Relaxed structures from a DFT study of interstitial H in amorphous InGaZnO4

They can include metastable forms and reference structures, such as a clean host or a free molecule. Learned potentials proposed many of the starting structures, and made any amorphous part.

A periodic cell (Ga24HIn24O96Zn24, charge -1), relaxed in r2SCAN:
169
Lattice="12.9591 0 0 0 12.9591 0 0 0 12.9591" pbc="T T T"
O 7.554 0.43 0.151
O 10.428 0.61 0.244
Zn 1.148 10.17 0.191
O 3.364 5.742 0.261
In 5.407 6.125 0.32
Zn 11.255 9.784 0.504
In 10.269 2.639 0.618
Zn 8.756 8.272 0.786
In 12.025 6.884 0.952
O 0.442 0.929 1.14
O 2.744 9.705 1.147
O 7.674 6.764 1.207
Zn 11.83 12.713 1.151
O 9.719 4.535 1.269
O 12.616 10.939 1.304
O 6.66 2.569 1.547
O 10.484 8.303 1.53
In 4.337 11.044 1.549
In 2.544 4.321 1.578
O 3.466 12.926 1.598
O 6.028 9.586 1.663
O 8.946 11.394 1.67
Ga 7.09 0.827 1.903
O 4.019 2.953 2.041
Zn 1.635 12.638 2.127
O 5.601 5.374 2.243
O 0.835 7.016 2.202
Ga 7.333 10.791 2.272
O 0.643 3.975 2.426
O 6.16 12.264 2.424
O 10.955 2.496 2.628
In 2.249 8.404 2.65
Ga 5.652 3.58 2.719
Ga 3.668 1.351 2.807
O 11.504 6.012 2.961
Ga 7.631 6.285 3.008
O 8.477 0.93 3.112
In 12.905 2.064 3.081
O 4.095 7.701 3.075
Ga 12.542 10.893 3.241
Zn 9.8 12.426 3.221
O 11.681 12.539 3.178
In 10.186 4.336 3.319
Ga 0.397 5.594 3.28
O 1.396 11.183 3.344
O 1.928 1.275 3.485
O 2.864 5.208 3.545
Zn 10.608 7.849 3.62
O 8.13 4.606 3.655
Ga 4.594 6.027 3.841
In 5.489 9.045 3.849
O 4.172 10.718 3.781
O 7.421 9.98 3.885
O 11.867 9.371 3.967
O 5.027 1.308 4.066
O 6.308 7.038 4.086
O 8.807 7.321 4.128
Zn 5.089 12.337 4.43
O 5.443 4.151 4.501
O 1.904 8.864 4.68
Ga 2.421 10.795 4.916
In 8.034 0.976 5.079
O 0.563 5.553 5.102
O 12.928 1.696 5.155
O 9.366 12.053 5.182
O 10.986 4.031 5.297
Ga 1.75 1.145 5.438
Zn 7.4 4.406 5.438
O 3.027 12.597 5.383
Ga 7.467 7.73 5.516
In 2.436 4.761 5.613
O 11.277 7.224 5.618
Zn 7.978 10.672 5.553
O 4.015 6.292 5.722
O 6.67 12.371 5.723
In 12.865 8.915 5.791
In 4.855 2.558 5.895
O 2.743 2.704 5.87
Ga 11.862 5.492 5.929
O 0.629 10.919 5.941
O 6.98 2.465 6.034
O 6.024 8.94 5.986
Zn 11.438 2.294 6.204
In 3.014 8.071 6.362
O 7.018 6.159 6.485
O 8.665 8.953 6.475
O 9.573 1.477 6.57
O 3.378 10.151 6.587
H 8.649 4.281 6.714
Ga 10.215 7.997 6.93
Ga 9.91 12.573 6.875
O 1.135 7.933 7.194
O 1.373 0.37 7.273
Ga 5.356 6.02 7.344
O 11.376 9.374 7.293
O 4.699 1.012 7.441
Ga 0.137 11.887 7.365
In 3.354 12.154 7.445
O 4.824 4.199 7.487
Ga 6.28 12.839 7.481
O 11.526 12.776 7.64
Zn 8.103 2.534 7.689
O 2.087 5.096 7.708
O 12.16 5.46 7.729
O 4.336 7.478 8.007
In 5.325 9.459 7.969
O 8.707 11.715 7.986
O 12.435 2.454 8.132
Zn 8.203 5.476 8.057
O 9.593 6.833 8.198
O 5.288 11.501 8.17
Zn 8.562 9.786 8.356
O 7.13 1.013 8.627
Zn 1.374 1.757 8.632
Ga 3.382 4.239 8.674
In 0.813 6.538 8.656
Ga 12.148 4.069 8.887
O 6.383 6.011 9.059
O 0.086 11.068 9.084
O 8.126 3.796 9.164
O 7.004 9.109 9.194
Zn 11.851 9.538 9.155
Zn 11.618 0.99 9.261
O 2.956 2.563 9.291
O 2.689 12.332 9.396
Zn 8.5 0.015 9.577
In 4.859 1.553 9.552
O 9.869 1.398 9.829
O 12.266 7.691 9.819
O 9.908 9.303 9.832
O 4.076 9.459 9.786
O 10.767 4.381 10.09
In 4.011 7.424 10.145
O 0.429 4.654 10.157
O 3.893 5.212 10.185
In 10.293 7.022 10.17
Zn 7.017 7.513 10.231
Ga 9.377 3.112 10.312
Zn 6.24 4.532 10.268
Ga 1.088 12.049 10.264
O 0.339 0.828 10.433
O 1.972 7.066 10.412
O 5.842 2.766 10.831
In 3.843 11.21 10.813
O 5.002 12.933 10.788
O 8.492 6.656 11.038
O 8.2 11.844 11.124
Ga 9.038 10.154 11.201
Zn 0.478 7.649 11.436
In 2.231 5.093 11.534
Ga 12.062 4.802 11.63
O 5.464 7.591 11.734
O 1.822 11.273 11.728
Zn 6.381 12.42 11.92
O 8.809 3.181 12.053
O 10.826 6.152 12.181
In 0.659 1.93 12.278
O 11.915 3.102 12.327
O 6.64 4.831 12.268
O 10.338 10.931 12.269
O 7.957 9.266 12.372
Zn 6.783 2.82 12.514
O 0.411 5.844 12.527
O 5.125 10.944 12.499
O 2.096 3.306 12.618
Zn 6.022 9.239 12.618
In 8.665 5.384 12.685
O 12.804 8.688 12.834
Ga 9.136 12.306 12.908

A periodic cell (Ga24HIn24O96Zn24, charge -1), relaxed in HSE06:
169
Lattice="12.9591 0 0 0 12.9591 0 0 0 12.9591" pbc="T T T"
O 7.53 0.432 0.158
O 3.364 5.723 0.244
Zn 1.158 10.162 0.187
O 10.407 0.611 0.273
In 5.399 6.086 0.286
Zn 11.279 9.792 0.497
In 10.288 2.639 0.612
Zn 8.764 8.264 0.778
In 12.04 6.898 0.939
O 0.435 0.942 1.146
O 7.703 6.748 1.21
O 2.73 9.708 1.184
Zn 11.825 12.723 1.176
O 9.714 4.512 1.262
O 12.632 10.945 1.305
O 10.5 8.303 1.512
O 6.647 2.57 1.554
In 2.556 4.323 1.57
In 4.32 11.041 1.558
O 3.457 12.918 1.614
O 6.005 9.602 1.671
O 8.906 11.404 1.676
Ga 7.088 0.835 1.912
O 4.01 2.946 2.029
Zn 1.626 12.651 2.148
O 5.576 5.381 2.218
O 0.835 7.028 2.205
Ga 7.298 10.808 2.281
O 0.665 3.988 2.414
O 6.143 12.284 2.429
O 10.987 2.514 2.616
Ga 5.631 3.593 2.701
In 2.251 8.398 2.67
Ga 3.666 1.352 2.807
O 11.509 6.008 2.936
Ga 7.655 6.31 3.011
O 8.458 0.932 3.136
In 12.929 2.099 3.082
O 4.087 7.716 3.113
Ga 12.539 10.886 3.239
Zn 9.771 12.413 3.234
O 11.647 12.504 3.178
In 10.2 4.336 3.303
Ga 0.399 5.599 3.266
O 1.377 11.207 3.373
O 1.931 1.289 3.487
O 2.877 5.206 3.538
Zn 10.62 7.849 3.614
O 8.167 4.645 3.663
Ga 4.597 6.034 3.835
O 4.17 10.722 3.787
In 5.48 9.052 3.865
O 7.388 10.003 3.893
O 11.88 9.367 3.98
O 5.002 1.311 4.079
O 6.311 7.042 4.071
O 8.802 7.367 4.123
Zn 5.095 12.34 4.428
O 5.446 4.151 4.483
O 1.899 8.87 4.683
Ga 2.414 10.796 4.924
In 8.03 0.975 5.096
O 12.939 1.702 5.141
O 0.567 5.532 5.082
O 9.356 12.051 5.196
O 10.995 4.035 5.283
Ga 1.758 1.155 5.44
Zn 7.39 4.411 5.42
O 3.016 12.598 5.397
Ga 7.461 7.734 5.513
In 2.443 4.771 5.604
O 11.279 7.212 5.617
Zn 7.984 10.666 5.556
O 4.006 6.301 5.72
O 6.67 12.391 5.732
In 12.867 8.923 5.801
In 4.856 2.564 5.892
O 2.753 2.719 5.856
Ga 11.876 5.487 5.921
O 6.974 2.47 6.027
O 6.022 8.933 5.989
O 0.637 10.908 5.975
Zn 11.443 2.295 6.191
In 3.015 8.075 6.36
O 7.014 6.162 6.475
O 8.667 8.941 6.484
O 9.569 1.471 6.561
O 3.372 10.143 6.584
H 8.657 4.274 6.723
Ga 10.218 7.982 6.924
Ga 9.912 12.573 6.879
O 1.139 7.914 7.175
O 1.377 0.378 7.277
Ga 5.361 6.023 7.345
O 11.378 9.35 7.295
Ga 0.142 11.901 7.373
In 3.354 12.145 7.441
O 4.693 1.023 7.458
O 4.817 4.211 7.478
Ga 6.259 12.853 7.481
O 11.534 12.794 7.62
Zn 8.095 2.532 7.688
O 2.084 5.094 7.697
O 12.174 5.453 7.719
Zn 8.212 5.474 8.046
O 4.344 7.48 8.005
In 5.335 9.451 7.976
O 8.749 11.697 8.003
O 12.439 2.462 8.143
O 5.283 11.489 8.131
O 9.603 6.833 8.209
Zn 8.572 9.771 8.366
O 7.146 0.996 8.614
Zn 1.375 1.765 8.634
In 0.817 6.538 8.643
Ga 3.381 4.248 8.666
Ga 12.155 4.077 8.888
O 6.394 5.999 9.053
O 0.06 11.092 9.095
O 8.138 3.788 9.176
O 7.005 9.094 9.189
Zn 11.841 9.541 9.153
Zn 11.629 0.989 9.258
O 2.96 2.572 9.284
O 2.684 12.298 9.381
Zn 8.51 0.004 9.575
In 4.831 1.549 9.568
O 9.881 1.389 9.836
O 12.256 7.684 9.806
O 4.098 9.45 9.793
O 9.904 9.304 9.861
O 10.779 4.361 10.092
In 4 7.421 10.138
Zn 6.306 4.497 10.247
O 0.429 4.667 10.157
O 3.865 5.224 10.175
In 10.289 7.037 10.177
Zn 7.017 7.497 10.238
Ga 9.393 3.1 10.315
Ga 1.091 12.047 10.265
O 1.967 7.074 10.391
O 0.354 0.826 10.455
O 5.837 2.75 10.826
In 3.836 11.195 10.808
O 4.997 12.908 10.762
O 8.505 6.657 11.055
O 8.195 11.847 11.139
Ga 9.03 10.16 11.222
Zn 0.462 7.634 11.416
In 2.223 5.095 11.526
Ga 12.065 4.802 11.628
O 5.447 7.577 11.737
O 1.831 11.252 11.711
Zn 6.364 12.406 11.923
O 8.823 3.174 12.051
O 10.839 6.152 12.176
In 0.661 1.935 12.29
O 11.927 3.105 12.329
O 6.66 4.82 12.259
O 10.318 10.935 12.293
O 7.946 9.261 12.375
Zn 6.797 2.806 12.51
O 0.413 5.848 12.521
O 5.099 10.938 12.504
O 2.086 3.312 12.607
Zn 6.009 9.233 12.628
In 8.673 5.374 12.689
O 12.813 8.687 12.818
Ga 9.118 12.314 12.922

A periodic cell (Ga24HIn24O96Zn24, charge -1), relaxed in r2SCAN:
169
Lattice="12.9591 0 0 0 12.9591 0 0 0 12.9591" pbc="T T T"
O 7.525 0.384 0.172
O 3.274 5.747 0.209
Zn 1.142 10.058 0.248
Zn 12.015 12.558 0.162
In 5.286 6.231 0.33
In 10.231 2.663 0.464
Zn 11.248 9.752 0.501
O 10.284 0.491 0.562
In 11.963 6.834 0.855
Zn 8.668 8.622 0.856
O 0.352 0.911 1.035
O 9.642 4.514 1.196
O 7.705 6.927 1.156
O 2.727 9.611 1.182
O 12.568 11.009 1.227
O 8.677 10.817 1.265
O 6.643 2.585 1.5
In 2.466 4.281 1.504
O 10.461 8.289 1.487
In 4.251 11.006 1.552
O 3.386 12.892 1.567
O 5.932 9.549 1.676
Ga 6.994 0.835 1.886
O 3.946 2.9 1.953
Zn 1.52 12.65 2.046
O 0.804 6.932 2.105
O 5.523 5.382 2.182
Ga 7.21 10.794 2.299
O 0.564 3.881 2.363
O 6.08 12.269 2.396
O 10.844 2.438 2.562
Ga 5.551 3.579 2.607
Zn 10.247 0.465 2.667
In 2.181 8.318 2.664
Ga 3.601 1.314 2.782
O 11.465 5.991 2.867
Ga 7.657 6.385 2.926
O 8.417 0.785 3.055
In 12.841 1.944 3.077
O 4.056 7.685 3.081
In 10.128 4.354 3.234
Ga 0.341 5.517 3.191
Ga 12.467 11.071 3.186
O 1.358 11.189 3.289
O 11.874 12.799 3.307
O 1.877 1.25 3.482
O 2.809 5.181 3.47
Zn 10.616 7.92 3.531
O 8.093 4.688 3.561
Ga 4.543 6.005 3.789
O 4.155 10.715 3.788
In 5.431 9.016 3.906
O 11.815 9.518 3.904
O 7.325 10.04 3.936
O 5.014 1.31 3.983
O 6.301 6.987 4.056
O 8.793 7.402 4.081
O 5.351 4.118 4.401
Zn 5.103 12.342 4.417
O 1.857 8.888 4.659
Ga 2.389 10.837 4.86
O 0.517 5.498 5.012
In 8.198 0.861 5.073
O 12.934 1.899 5.223
O 10.802 4.145 5.239
Zn 7.178 4.445 5.221
Zn 8.468 10.575 5.311
O 9.558 12.088 5.346
Ga 1.733 1.201 5.442
O 3.033 12.613 5.359
In 2.398 4.723 5.543
O 11.275 7.308 5.474
Ga 7.451 7.654 5.503
O 3.987 6.265 5.666
In 12.835 9.006 5.733
O 6.696 12.439 5.665
In 4.912 2.514 5.837
O 2.809 2.701 5.821
Ga 11.809 5.56 5.813
O 7.122 2.557 5.888
O 5.917 8.705 5.997
O 0.619 10.996 5.955
In 2.945 8.053 6.339
Zn 11.472 2.524 6.359
O 8.637 8.938 6.411
O 7.098 6.003 6.477
O 9.621 1.497 6.585
O 3.352 10.144 6.559
Ga 10.212 7.998 6.832
Ga 10.045 12.639 7.034
O 1.056 7.895 7.133
O 11.313 9.416 7.208
O 1.432 0.412 7.258
Ga 5.334 6.037 7.269
O 4.753 0.998 7.384
O 4.893 4.199 7.413
Ga 0.163 11.952 7.411
In 3.341 12.119 7.418
Ga 6.289 12.785 7.412
Zn 8.142 2.43 7.581
O 2.12 5.056 7.644
O 12.065 5.572 7.616
O 4.257 7.463 7.948
In 5.313 9.429 7.912
O 11.644 12.95 7.867
O 9.572 6.854 8.086
O 5.259 11.487 8.136
O 8.873 11.735 8.138
Zn 8.584 9.812 8.3
Zn 8.043 5.711 8.371
Ga 11.822 3.935 8.457
O 7.164 0.956 8.579
Ga 3.445 4.231 8.59
In 0.764 6.435 8.585
O 8.315 3.834 8.79
Zn 1.952 1.357 8.863
O 0.14 10.928 9.013
O 6.229 6.134 9.073
O 7.017 9.106 9.09
Zn 11.844 9.465 9.06
O 3.296 2.574 9.316
In 5.173 1.615 9.481
O 2.491 12.422 9.466
Zn 8.564 0.038 9.637
Zn 11.715 0.947 9.677
O 4.082 9.486 9.714
O 12.257 7.653 9.756
O 9.926 9.255 9.779
O 9.886 1.451 9.911
H 0.506 3.049 9.856
O 0.358 4.592 9.939
O 0.473 2.039 9.956
O 10.727 4.483 9.962
In 10.293 6.97 10.066
In 3.992 7.445 10.079
Ga 9.332 3.211 10.181
O 3.897 5.208 10.152
O 1.957 7.036 10.338
Zn 5.965 4.737 10.391
Zn 7.056 7.693 10.382
Ga 0.952 11.768 10.413
O 5.016 0 10.707
O 6.129 2.867 10.731
O 8.425 6.385 10.705
In 3.859 11.227 10.761
Ga 9.075 10.139 11.129
O 8.183 11.809 11.146
O 12.719 12.946 11.258
Ga 12.002 4.779 11.42
Zn 0.461 7.66 11.354
In 2.172 5.098 11.453
O 5.399 7.653 11.721
O 1.921 10.919 11.67
O 8.79 3.275 11.94
Zn 6.338 12.442 11.92
O 7.93 9.015 12.039
O 10.743 6.159 12.109
In 0.637 1.922 12.187
O 11.857 3.093 12.208
O 10.391 10.941 12.205
O 6.566 4.942 12.319
O 0.318 5.814 12.366
Zn 6.832 2.941 12.508
O 2.061 3.317 12.537
O 5.101 10.97 12.491
In 8.635 5.518 12.634
Zn 6.039 9.29 12.628
O 12.775 8.648 12.795
Ga 9.034 12.175 12.932

A periodic cell (Ga24HIn24O96Zn24, charge -1), relaxed in HSE06:
169
Lattice="12.9591 0 0 0 12.9591 0 0 0 12.9591" pbc="T T T"
O 7.514 0.374 0.183
O 3.265 5.727 0.199
Zn 1.155 10.047 0.243
Zn 12.019 12.57 0.175
In 5.267 6.193 0.302
In 10.237 2.663 0.449
Zn 11.275 9.757 0.497
O 10.275 0.497 0.557
In 11.978 6.847 0.848
Zn 8.68 8.63 0.862
O 0.358 0.922 1.031
O 9.615 4.483 1.192
O 7.746 6.923 1.166
O 2.715 9.616 1.221
O 12.585 11.015 1.23
O 8.662 10.825 1.279
O 6.622 2.585 1.501
In 2.466 4.275 1.498
O 10.483 8.295 1.481
In 4.242 11 1.566
O 3.387 12.881 1.581
O 5.919 9.564 1.688
Ga 7.001 0.845 1.892
O 3.934 2.898 1.94
O 0.805 6.941 2.116
Zn 1.518 12.657 2.058
O 5.505 5.391 2.165
Ga 7.194 10.805 2.306
O 0.583 3.878 2.364
O 6.084 12.287 2.408
O 10.869 2.449 2.542
Ga 5.53 3.59 2.592
Zn 10.245 0.492 2.659
In 2.187 8.307 2.684
Ga 3.596 1.317 2.777
O 11.47 5.978 2.836
Ga 7.681 6.41 2.935
O 8.417 0.824 3.071
In 12.848 1.945 3.079
O 4.054 7.703 3.121
In 10.14 4.349 3.216
Ga 0.341 5.512 3.179
Ga 12.466 11.077 3.192
O 1.347 11.206 3.313
O 11.867 12.801 3.291
O 1.878 1.257 3.48
O 2.825 5.179 3.463
Zn 10.627 7.925 3.527
O 8.131 4.728 3.577
Ga 4.548 6.013 3.786
O 4.157 10.718 3.794
In 5.433 9.027 3.922
O 11.812 9.534 3.925
O 7.313 10.06 3.943
O 4.988 1.321 3.989
O 6.307 6.994 4.048
O 8.79 7.449 4.083
O 5.356 4.12 4.385
Zn 5.101 12.352 4.414
O 1.848 8.888 4.662
Ga 2.382 10.836 4.867
O 0.527 5.483 4.994
In 8.187 0.854 5.08
O 12.941 1.887 5.213
O 10.826 4.141 5.213
Zn 7.175 4.442 5.204
Zn 8.521 10.53 5.286
Ga 1.74 1.207 5.441
O 9.544 12.085 5.352
O 3.021 12.612 5.37
In 2.408 4.733 5.533
O 11.28 7.291 5.468
Ga 7.448 7.657 5.505
O 3.98 6.276 5.666
In 12.839 9.009 5.741
O 6.676 12.481 5.669
In 4.91 2.517 5.832
O 2.814 2.714 5.806
Ga 11.828 5.548 5.803
O 7.111 2.558 5.888
O 5.925 8.709 6.002
O 0.62 10.985 5.978
Zn 11.473 2.518 6.347
In 2.945 8.058 6.34
O 8.653 8.92 6.42
O 7.093 6.008 6.47
O 9.604 1.487 6.579
O 3.337 10.139 6.556
Ga 10.222 7.968 6.831
Ga 10.039 12.64 7.032
O 1.063 7.882 7.123
O 11.321 9.38 7.211
O 1.436 0.411 7.262
Ga 5.335 6.042 7.269
O 4.737 1.011 7.395
O 4.885 4.213 7.402
Ga 0.164 11.959 7.417
In 3.33 12.109 7.413
Ga 6.258 12.803 7.408
Zn 8.123 2.416 7.586
O 2.122 5.056 7.635
O 12.079 5.567 7.603
O 11.643 12.954 7.849
O 4.266 7.471 7.947
In 5.324 9.426 7.919
O 9.579 6.847 8.1
O 5.242 11.48 8.095
O 8.905 11.725 8.154
Zn 8.597 9.803 8.304
Zn 8.047 5.698 8.353
Ga 11.833 3.944 8.466
O 7.149 0.942 8.584
Ga 3.444 4.232 8.581
In 0.767 6.431 8.573
O 8.324 3.826 8.788
Zn 1.956 1.353 8.871
O 0.12 10.944 9.023
O 6.241 6.128 9.069
O 7.019 9.106 9.088
Zn 11.835 9.465 9.062
O 3.302 2.576 9.306
In 5.157 1.599 9.497
O 2.49 12.409 9.46
Zn 8.564 0.031 9.636
Zn 11.715 0.948 9.664
O 12.247 7.642 9.749
O 4.1 9.482 9.722
O 9.921 9.252 9.802
O 9.887 1.451 9.907
H 0.507 3.042 9.86
O 0.356 4.595 9.936
O 0.477 2.041 9.963
O 10.731 4.486 9.966
O 3.887 5.213 10.144
In 10.29 6.971 10.075
In 3.981 7.447 10.071
Ga 9.344 3.211 10.176
O 1.957 7.03 10.322
Zn 5.958 4.729 10.385
Zn 7.053 7.688 10.382
Ga 0.952 11.77 10.415
O 6.098 2.859 10.735
O 8.439 6.405 10.738
O 5.017 12.931 10.697
In 3.85 11.215 10.764
Ga 9.065 10.139 11.144
O 8.184 11.81 11.158
Zn 0.449 7.642 11.338
O 12.733 12.953 11.263
Ga 12.004 4.782 11.42
In 2.167 5.097 11.445
O 5.378 7.637 11.726
O 1.923 10.906 11.656
O 8.796 3.268 11.93
Zn 6.329 12.417 11.929
O 10.756 6.154 12.119
O 7.917 9.028 12.054
In 0.63 1.93 12.191
O 11.86 3.099 12.21
O 10.375 10.934 12.222
O 6.578 4.944 12.313
O 0.323 5.815 12.36
Zn 6.843 2.943 12.5
O 2.047 3.323 12.526
O 5.077 10.959 12.499
In 8.641 5.519 12.644
Zn 6.023 9.279 12.64
O 12.789 8.643 12.786
Ga 9.026 12.173 12.942

A periodic cell (Ga24HIn24O96Zn24, charge -1), relaxed in r2SCAN:
169
Lattice="12.9591 0 0 0 12.9591 0 0 0 12.9591" pbc="T T T"
O 7.473 0.468 0.081
Zn 1.132 10.15 0.199
O 10.318 0.612 0.316
O 3.356 5.911 0.329
In 5.393 6.256 0.406
Zn 11.233 9.825 0.455
In 10.34 2.674 0.562
Zn 8.733 8.332 0.753
In 11.991 6.919 0.923
Zn 11.824 12.75 1.097
O 0.404 0.969 1.209
O 7.642 6.826 1.19
O 2.734 9.699 1.158
O 9.612 4.502 1.268
O 12.602 10.956 1.266
O 6.651 2.586 1.521
O 10.444 8.353 1.509
In 4.289 11.062 1.541
In 2.526 4.407 1.617
O 5.968 9.611 1.594
O 8.856 11.373 1.61
O 3.443 12.947 1.607
Ga 7.051 0.835 1.853
O 3.999 2.99 2.053
O 0.778 7.051 2.232
Ga 7.261 10.793 2.246
Zn 1.599 12.682 2.154
O 5.613 5.411 2.283
O 6.116 12.279 2.391
O 0.615 4.028 2.452
O 10.924 2.525 2.619
Ga 5.637 3.605 2.671
In 2.247 8.386 2.655
Ga 3.661 1.382 2.807
O 11.434 6.028 2.926
In 12.894 2.113 3.033
Ga 7.604 6.313 2.984
O 8.444 0.909 3.05
O 4.113 7.711 3.07
Zn 9.778 12.424 3.133
O 11.645 12.512 3.149
Ga 12.529 10.89 3.208
In 10.132 4.339 3.303
Ga 0.311 5.623 3.294
O 1.385 11.196 3.346
O 1.938 1.307 3.495
O 8.078 4.629 3.64
O 2.841 5.265 3.577
Zn 10.59 7.853 3.595
O 7.357 9.949 3.841
O 4.157 10.746 3.812
Ga 4.567 6.034 3.866
In 5.448 9.047 3.91
O 11.887 9.343 3.931
O 5.039 1.297 4.063
O 6.297 7.008 4.143
O 8.787 7.321 4.123
Zn 5.111 12.34 4.394
O 5.361 4.122 4.473
O 1.943 8.874 4.69
In 8.007 1.003 5.006
Ga 2.387 10.83 4.952
O 12.905 1.803 5.114
O 0.498 5.482 5.109
O 9.383 11.994 5.095
Zn 7.171 4.47 5.313
Ga 1.709 1.212 5.413
O 10.781 4.085 5.356
Ga 7.46 7.662 5.546
Zn 8.058 10.613 5.455
O 2.92 12.635 5.484
In 2.401 4.753 5.63
O 11.28 7.206 5.595
O 6.711 12.339 5.632
O 4.024 6.276 5.753
In 12.876 8.874 5.759
In 4.874 2.53 5.891
O 2.766 2.709 5.863
O 0.612 10.891 5.92
O 7.096 2.606 5.998
Ga 11.808 5.465 5.964
O 5.997 8.862 6.022
Zn 11.405 2.359 6.192
In 3.017 8.095 6.386
O 8.646 8.925 6.446
O 9.567 1.398 6.454
O 7.082 6.029 6.547
O 3.392 10.197 6.635
Ga 9.878 12.506 6.793
Ga 10.221 7.998 6.887
O 1.141 0.418 7.238
O 1.126 7.843 7.154
O 11.364 9.383 7.23
O 4.869 0.933 7.314
Ga 5.321 5.988 7.363
Ga 0.042 11.767 7.37
Ga 6.446 12.646 7.434
O 4.865 4.154 7.512
In 3.393 12.245 7.508
Zn 8.271 2.405 7.616
H 0.712 1.158 7.718
O 2.14 5.031 7.744
O 12.191 5.388 7.739
O 11.401 12.566 7.72
O 8.525 11.72 7.86
O 4.312 7.476 8.007
In 5.309 9.459 7.984
O 12.154 2.379 8.056
O 9.623 6.831 8.149
Zn 8.552 9.766 8.314
O 5.315 11.51 8.267
Zn 8.068 5.706 8.373
O 7.204 0.963 8.542
Ga 3.398 4.129 8.708
In 0.834 6.468 8.66
O 8.448 3.865 8.759
Ga 12.214 3.962 8.883
O 0.201 10.851 8.987
O 6.262 6.082 9.135
Zn 11.814 9.483 9.116
O 7.008 9.095 9.175
Zn 11.569 0.926 9.294
In 5.335 1.673 9.336
O 3.375 2.442 9.356
O 2.562 12.405 9.426
Zn 8.549 12.947 9.586
O 9.769 1.453 9.729
O 12.268 7.651 9.783
O 9.888 9.32 9.769
O 4.103 9.463 9.79
O 10.839 4.413 10.106
O 0.48 4.633 10.136
In 10.362 6.862 10.124
In 4.024 7.423 10.137
Ga 9.369 3.195 10.199
O 3.905 5.178 10.224
Ga 0.901 11.948 10.292
O 1.99 7.069 10.408
Zn 7.054 7.621 10.384
Zn 5.942 4.698 10.465
O 12.742 0.362 10.674
Zn 2.835 1.183 10.728
O 6.279 2.831 10.696
O 4.756 0.232 10.791
O 8.477 6.421 10.803
In 3.762 11.21 10.774
Ga 8.984 10.15 11.128
O 8.082 11.827 11.085
Zn 0.474 7.696 11.395
Ga 12.107 4.751 11.639
In 2.231 5.169 11.605
O 1.792 11.036 11.606
O 5.459 7.637 11.733
Zn 6.229 12.561 11.85
O 8.872 3.268 11.965
In 0.837 1.809 12.23
O 10.785 6.126 12.201
O 7.913 9.087 12.176
O 10.227 10.926 12.244
O 12.04 3.062 12.353
O 6.566 4.882 12.361
O 5.079 11.039 12.432
Zn 6.913 2.861 12.512
O 0.371 5.916 12.489
Zn 5.987 9.335 12.561
O 2.07 3.473 12.744
In 8.654 5.405 12.652
O 12.753 8.698 12.804
Ga 9.057 12.32 12.87
